Relaxed structures: I-4 BPO4(100) on F-43m SiC(100)

2 cells of BPO4(100) on 6 of SiC(100), with [010] along [001]; the film is strained by +1.0% and −1.8% in the plane and +0.8% along its normal. The learned potential PET-MAD placed the film on the substrate, for up to three pairs of terminations. DFT then relaxed up to 6 Å on each side of the interface, with the rest of the substrate held and the rest of the film rigid, and the same atoms of each slab alone.

The interface (18 B, 54 C, 72 O, 18 P and 54 Si atoms), relaxed in r2SCAN+rVV10:
216
Lattice="3.0762 3.0762 0 -9.2285 9.2285 0 0 0 53.76" pbc="T T F"
C -1.539 3.111 7.012
C -4.616 6.187 7.012
C -7.692 9.264 7.012
Si -2.813 3.08 8.171
Si -0.267 3.081 8.169
Si -5.89 6.156 8.171
Si -3.343 6.157 8.169
Si -8.966 9.232 8.171
Si -6.419 9.233 8.169
C -0.004 1.541 9.22
C -3.08 4.617 9.22
C 0.003 4.617 9.22
C -6.156 7.693 9.22
C -3.073 7.693 9.22
C -6.149 10.769 9.22
Si 1.538 1.551 10.318
Si -1.538 4.627 10.318
Si 1.539 4.606 10.32
Si -4.614 7.704 10.318
Si -1.537 7.682 10.32
Si -4.614 10.758 10.32
C -1.54 3.078 11.393
C 1.538 3.078 11.398
C -4.616 6.154 11.393
C -1.538 6.154 11.398
C -7.692 9.23 11.393
C -4.614 9.23 11.398
Si 0 0 12.49
Si -3.076 3.077 12.49
Si -0.002 3.076 12.489
Si -6.152 6.153 12.49
Si -3.078 6.153 12.489
Si -6.154 9.229 12.489
C 0 1.538 13.569
C -3.076 4.614 13.569
C 0 4.614 13.569
C -6.152 7.69 13.569
C -3.076 7.69 13.569
C -6.152 10.767 13.569
Si -1.538 1.538 14.656
Si 1.538 1.538 14.656
Si -4.614 4.614 14.656
Si -1.538 4.614 14.656
Si -7.69 7.69 14.656
Si -4.614 7.69 14.656
C -1.538 3.076 15.744
C 1.538 3.076 15.744
C -4.614 6.152 15.744
C -1.538 6.152 15.744
C -7.69 9.229 15.744
C -4.614 9.229 15.744
Si 0 0 16.831
Si -3.076 3.076 16.831
Si 0 3.076 16.831
Si -6.152 6.152 16.831
Si -3.076 6.152 16.831
Si -6.152 9.229 16.831
C 0 1.538 17.919
C -3.076 4.614 17.919
C 0 4.614 17.919
C -6.152 7.69 17.919
C -3.076 7.69 17.919
C -6.152 10.767 17.919
Si -1.538 1.538 19.006
Si 1.538 1.538 19.006
Si -4.614 4.614 19.006
Si -1.538 4.614 19.006
Si -7.69 7.69 19.006
Si -4.614 7.69 19.006
C -1.538 3.076 20.094
C 1.538 3.076 20.094
C -4.614 6.152 20.094
C -1.538 6.152 20.094
C -7.69 9.229 20.094
C -4.614 9.229 20.094
Si -3.06 3.065 21.155
Si 0.025 3.071 21.198
Si -3.087 6.158 21.151
Si -9.219 9.225 21.223
Si -6.173 9.232 21.213
Si -3.096 9.238 21.184
C -3.054 4.609 22.188
C -3.11 7.684 22.232
C 0.069 1.541 22.323
C 0.036 4.624 22.258
C -6.245 7.693 22.296
C -6.161 10.763 22.345
Si -4.591 4.593 23.228
Si -1.539 4.643 23.289
Si -4.69 7.676 23.299
Si -1.485 1.576 23.354
Si -4.684 10.732 23.514
Si -7.634 10.771 23.52
C -4.657 6.084 24.225
C -1.498 3.167 24.37
C -1.51 6.174 24.367
C 1.598 3.183 24.531
C -4.701 9.122 24.543
C -7.681 9.163 24.73
Si -3.196 6.425 25.281
Si -3.042 8.859 25.383
Si -0.002 3.416 25.519
Si 0.059 6.056 25.458
Si -0.034 0.445 25.712
Si -6.09 8.636 25.83
C -2.868 4.859 26.333
C -0.15 2.028 26.636
C -5.755 6.991 26.661
O -6.234 11.895 27.202
O -6.374 9.474 27.286
O -2.145 5.124 27.428
O -1.865 7.783 27.591
B -5.226 6.284 27.935
B 0.017 1.763 28.081
P -6.564 10.727 28.096
P -2.35 6.528 28.297
O -3.817 6.586 28.608
O 1.25 1.572 28.748
O -1.038 1.618 29.081
O -6.013 6.174 29.195
O -5.638 10.808 29.311
O -1.361 6.288 29.431
O -1.204 3.936 29.71
O -5.795 8.529 29.811
P -1.346 2.525 30.287
B -1.05 5.212 30.364
P -6.042 7.135 30.379
B -5.597 9.834 30.409
O 0.331 5.346 30.838
O -4.318 10.01 31.084
O -6.653 9.993 31.407
O -0.378 2.387 31.471
O -1.982 5.28 31.48
O -4.973 6.947 31.469
O 2.661 3.155 31.921
O -1.947 7.734 31.921
B -0.244 1.382 32.54
B -4.858 5.977 32.541
P -6.779 11.001 32.543
P -2.165 6.359 32.551
O 1.067 1.561 33.166
O -3.547 6.176 33.166
O -1.243 1.492 33.607
O -5.857 6.106 33.607
O -1.14 6.224 33.665
O -5.754 10.838 33.665
O -1.201 3.918 34.097
O -5.816 8.532 34.097
P -1.398 2.533 34.716
B -1.013 5.223 34.719
P -6.012 7.147 34.716
B -5.627 9.837 34.719
O 0.298 5.407 35.337
O -4.316 10.021 35.337
O -0.371 2.379 35.836
O -2.012 5.337 35.778
O -4.985 6.993 35.836
O -6.626 9.951 35.778
O 2.644 3.149 36.268
O -1.97 7.763 36.268
B -0.244 1.378 36.89
B -4.858 5.992 36.89
P -2.167 6.378 36.888
P -6.781 10.992 36.888
O 1.067 1.561 37.508
O -3.547 6.176 37.508
O -1.243 1.492 37.949
O -5.857 6.106 37.949
O -1.14 6.224 38.007
O -5.754 10.838 38.007
O -1.201 3.918 38.439
O -5.816 8.532 38.439
P -1.398 2.533 39.059
B -1.013 5.223 39.061
P -6.012 7.147 39.059
B -5.627 9.837 39.061
O 0.298 5.407 39.679
O -4.316 10.021 39.679
O -2.012 5.337 40.12
O -6.626 9.951 40.12
O -0.371 2.379 40.178
O -4.985 6.993 40.178
O 2.644 3.149 40.61
O -1.97 7.763 40.61
B -0.243 1.379 41.232
B -4.857 5.994 41.232
P -2.163 6.376 41.236
P -6.777 10.99 41.236
O 1.066 1.547 41.856
O -3.548 6.161 41.856
O -1.249 1.515 42.289
O -5.863 6.13 42.289
O -1.13 6.236 42.355
O -5.745 10.85 42.355
O -1.179 3.922 42.84
O -5.793 8.536 42.84
P -1.415 2.532 43.418
B -1.032 5.255 43.448
P -6.029 7.147 43.418
B -5.647 9.87 43.448
O 0.293 5.41 44.05
O -4.321 10.024 44.05
O -2.049 5.442 44.438
O -6.663 10.056 44.438
O -0.368 2.338 44.552
O -4.982 6.952 44.552
O 2.376 3.177 45.187
O -2.239 7.792 45.187
B -0.014 1.252 45.342
B -4.628 5.867 45.342
P -2.085 6.287 45.756
P -6.699 10.901 45.756
O 1.035 1.398 46.206
O -3.579 6.012 46.206
O -1.043 6.091 46.74
O -5.657 10.706 46.74

The strained slab of I-4 BPO4(100) alone (18 B, 72 O and 18 P atoms), relaxed in r2SCAN+rVV10:
108
Lattice="3.0762 3.0762 0 -9.2285 9.2285 0 0 0 33.6" pbc="T T F"
O -1.944 5.299 6.956
O -6.559 9.911 6.96
O 2.809 3.196 7.529
O -1.805 7.811 7.533
P -2.101 6.32 7.966
P -6.716 10.936 7.968
B -0.119 1.154 8.405
B -4.732 5.78 8.396
O 1.021 1.858 8.574
O -3.589 6.477 8.579
O -1.219 1.505 9.181
O -5.828 6.12 9.18
O -1.228 6.261 9.268
O -5.843 10.875 9.269
O -1.211 3.922 9.662
O -5.822 8.537 9.665
P -1.416 2.559 10.308
B -1.06 5.25 10.263
P -6.027 7.173 10.308
B -5.67 9.865 10.265
O 0.27 5.398 10.886
O -4.34 10.014 10.888
O -0.4 2.399 11.439
O -2.046 5.351 11.354
O -5.011 7.015 11.439
O -6.659 9.963 11.353
O 2.646 3.152 11.855
O -1.969 7.767 11.854
B -0.263 1.383 12.487
B -4.877 5.997 12.487
P -2.185 6.381 12.474
P -6.799 10.994 12.474
O 1.047 1.571 13.102
O -3.568 6.185 13.102
O -1.263 1.501 13.543
O -5.878 6.116 13.543
O -1.16 6.234 13.601
O -5.774 10.848 13.601
O -1.222 3.927 14.033
O -5.836 8.542 14.033
P -1.418 2.542 14.652
B -1.033 5.233 14.655
P -6.032 7.157 14.652
B -5.647 9.847 14.655
O 0.278 5.416 15.273
O -4.337 10.03 15.273
O -2.032 5.347 15.714
O -6.647 9.961 15.714
O -0.391 2.389 15.772
O -5.005 7.003 15.772
O 2.623 3.158 16.204
O -1.991 7.773 16.204
B -0.264 1.387 16.826
B -4.878 6.002 16.826
P -2.187 6.388 16.824
P -6.801 11.002 16.824
O 1.047 1.571 17.444
O -3.568 6.185 17.444
O -1.263 1.501 17.885
O -5.878 6.116 17.885
O -1.16 6.234 17.944
O -5.774 10.848 17.944
O -1.222 3.927 18.375
O -5.836 8.542 18.375
P -1.418 2.542 18.995
B -1.033 5.233 18.997
P -6.032 7.157 18.995
B -5.647 9.847 18.997
O 0.278 5.416 19.615
O -4.337 10.03 19.615
O -0.391 2.389 20.115
O -2.032 5.347 20.056
O -5.005 7.003 20.115
O -6.647 9.961 20.056
O 2.623 3.158 20.546
O -1.991 7.773 20.546
B -0.264 1.389 21.168
B -4.878 6.003 21.168
P -2.183 6.386 21.172
P -6.798 11 21.172
O 1.045 1.557 21.792
O -3.569 6.171 21.792
O -1.27 1.525 22.225
O -5.884 6.139 22.225
O -1.151 6.246 22.291
O -5.765 10.86 22.291
O -1.199 3.931 22.776
O -5.813 8.546 22.776
P -1.436 2.542 23.354
B -1.053 5.265 23.384
P -6.05 7.156 23.354
B -5.667 9.879 23.384
O 0.273 5.42 23.986
O -4.342 10.034 23.986
O -2.07 5.451 24.374
O -6.684 10.066 24.374
O -0.389 2.347 24.488
O -5.003 6.962 24.488
O 2.355 3.187 25.123
O -2.259 7.801 25.123
B -0.034 1.262 25.278
B -4.648 5.876 25.278
P -2.106 6.297 25.692
P -6.72 10.911 25.692
O 1.015 1.407 26.142
O -3.599 6.022 26.142
O -1.063 6.101 26.676
O -5.678 10.715 26.676

The interface (18 B, 54 C, 72 O, 18 P and 54 Si atoms), relaxed in r2SCAN+rVV10:
216
Lattice="3.0762 3.0762 0 -9.2285 9.2285 0 0 0 53.76" pbc="T T F"
Si 1.528 1.548 6.545
Si -1.548 4.625 6.545
Si -4.624 7.701 6.545
C 1.538 2.413 8.188
C -1.538 3.746 8.184
C -1.538 5.489 8.188
C -4.614 6.822 8.184
C -4.614 8.565 8.188
C -7.69 9.898 8.184
Si 0 0.004 9.124
Si -3.076 3.081 9.124
Si -0.001 3.078 9.125
Si -6.152 6.157 9.124
Si -3.078 6.155 9.125
Si -6.154 9.231 9.125
C -0.082 1.541 10.23
C -3.158 4.617 10.23
C 0.082 4.617 10.229
C -6.234 7.693 10.23
C -2.994 7.693 10.229
C -6.071 10.769 10.229
Si 1.538 1.54 11.291
Si -1.539 4.617 11.291
Si -4.615 7.693 11.291
Si -1.538 1.54 11.361
Si -4.615 4.616 11.361
Si -7.691 7.692 11.361
C -1.538 3.093 12.411
C 1.538 3.063 12.411
C -1.538 6.139 12.411
C -4.615 6.169 12.411
C -7.691 9.245 12.411
C -4.615 9.216 12.411
Si 0 0 13.497
Si -3.076 3.076 13.497
Si 0 3.076 13.497
Si -6.152 6.152 13.497
Si -3.076 6.152 13.497
Si -6.152 9.229 13.497
C 0 1.538 14.584
C -3.076 4.614 14.584
C 0 4.614 14.584
C -6.152 7.69 14.584
C -3.076 7.69 14.584
C -6.152 10.767 14.584
Si -1.538 1.538 15.672
Si 1.538 1.538 15.672
Si -4.614 4.614 15.672
Si -1.538 4.614 15.672
Si -7.69 7.69 15.672
Si -4.614 7.69 15.672
C -1.538 3.076 16.759
C 1.538 3.076 16.759
C -4.614 6.152 16.759
C -1.538 6.152 16.759
C -7.69 9.229 16.759
C -4.614 9.229 16.759
Si 0 0 17.847
Si -3.076 3.076 17.847
Si 0 3.076 17.847
Si -6.152 6.152 17.847
Si -3.076 6.152 17.847
Si -6.152 9.229 17.847
C 0 1.538 18.935
C -3.076 4.614 18.935
C 0 4.614 18.935
C -6.152 7.69 18.935
C -3.076 7.69 18.935
C -6.152 10.767 18.935
Si -1.538 1.538 20.022
Si 1.538 1.538 20.022
Si -4.614 4.614 20.022
Si -1.538 4.614 20.022
Si -7.69 7.69 20.022
Si -4.614 7.69 20.022
C -1.53 3.082 21.121
C 1.521 3.075 21.123
C -4.598 6.142 21.1
C -1.537 6.144 21.108
C -7.694 9.233 21.108
C -4.626 9.237 21.101
Si -3.074 3.078 22.192
Si -0.008 3.079 22.246
Si 3.067 3.067 22.199
Si -3.065 6.12 22.204
Si -6.146 6.154 22.152
Si -6.163 9.258 22.207
C -6.138 7.684 23.222
C -3.066 7.688 23.215
C -0.032 1.48 23.305
C -3.069 4.558 23.341
C 0.004 4.692 23.323
C -6.172 10.807 23.335
Si -4.593 7.703 24.288
Si -7.628 7.72 24.367
Si -1.594 7.652 24.378
Si 1.459 1.526 24.451
Si -1.5 4.61 24.473
Si 1.537 4.614 24.46
C -4.587 6.165 25.34
C -0.861 3.06 25.448
C 0.872 3.097 25.424
C -4.483 9.19 25.359
C -1.869 6.159 25.474
C -7.581 9.207 25.461
Si -6.012 9.373 26.2
Si -3.292 6.264 26.555
Si 0.044 3.104 27.072
O -0.132 4.759 27.739
O -5.782 10.086 27.66
O -3.69 4.205 27.97
O -8.653 9.448 28.097
B -3.397 5.599 28.52
B 0.557 1.595 28.623
P -0.668 5.885 28.631
P -5.909 11.171 28.728
O -2.096 5.614 29.151
O 1.885 1.9 29.254
O -4.433 5.997 29.519
O -0.356 1.517 29.761
O -4.869 10.833 29.805
O -2.897 2.995 29.898
O -4.676 8.414 30.063
O -0.021 3.815 30.376
P -4.781 6.989 30.646
B -4.526 9.723 30.715
P -0.308 2.444 30.973
B 0.187 5.11 30.983
O -6.209 6.761 31.153
O -1.634 2.221 31.712
O -0.904 5.258 31.911
O -3.862 6.875 31.885
O -5.418 9.792 31.894
O 0.806 2.227 31.988
O -3.88 4.579 32.385
O -8.481 9.148 32.387
B 0.914 1.226 33.029
B -3.716 5.891 32.987
P -1.022 6.285 33.028
P -5.621 10.839 32.998
O -2.396 6.056 33.634
O -7.011 10.67 33.634
O -0.092 1.372 34.075
O -4.707 5.986 34.075
O 0.011 6.104 34.133
O -4.603 10.719 34.133
O -0.051 3.798 34.565
O -4.665 8.412 34.565
P -0.247 2.413 35.184
B 0.138 5.103 35.187
P -4.861 7.027 35.184
B -4.476 9.717 35.187
O -1.627 2.21 35.805
O -6.242 6.825 35.805
O -0.862 5.217 36.246
O -5.476 9.831 36.246
O 0.78 2.259 36.304
O -3.834 6.873 36.304
O -3.896 4.567 36.736
O -8.51 9.181 36.736
B 0.907 1.258 37.358
B -3.707 5.872 37.358
P -1.016 6.258 37.356
P -5.63 10.872 37.356
O -2.396 6.056 37.976
O -7.011 10.67 37.976
O -0.092 1.372 38.417
O -4.707 5.986 38.417
O 0.011 6.104 38.475
O -4.603 10.719 38.475
O -0.051 3.798 38.907
O -4.665 8.412 38.907
P -0.247 2.413 39.527
B 0.138 5.103 39.529
P -4.861 7.027 39.527
B -4.476 9.717 39.529
O -1.627 2.21 40.147
O -6.242 6.825 40.147
O 0.78 2.259 40.647
O -0.862 5.217 40.589
O -3.834 6.873 40.647
O -5.476 9.831 40.589
O -3.896 4.567 41.078
O -8.51 9.181 41.078
B 0.907 1.259 41.7
B -3.707 5.874 41.7
P -1.013 6.256 41.704
P -5.627 10.87 41.704
O -2.398 6.041 42.324
O -7.012 10.656 42.324
O -0.099 1.395 42.757
O -4.713 6.01 42.757
O 0.02 6.116 42.823
O -4.594 10.73 42.823
O -0.028 3.802 43.308
O -4.642 8.416 43.308
P -0.265 2.413 43.886
B 0.118 5.135 43.916
P -4.879 7.027 43.886
B -4.496 9.75 43.916
O -1.633 2.214 44.518
O -6.247 6.828 44.518
O -0.899 5.322 44.906
O -5.513 9.936 44.906
O 0.783 2.218 45.02
O -3.832 6.832 45.02
O -4.164 4.596 45.655
O -8.778 9.21 45.655
B -3.477 5.747 45.81
B -8.091 10.361 45.81
P -0.935 6.167 46.224
P -5.549 10.781 46.224
O -2.429 5.892 46.675
O -7.043 10.506 46.675
O 0.108 5.971 47.208
O -4.506 10.586 47.208
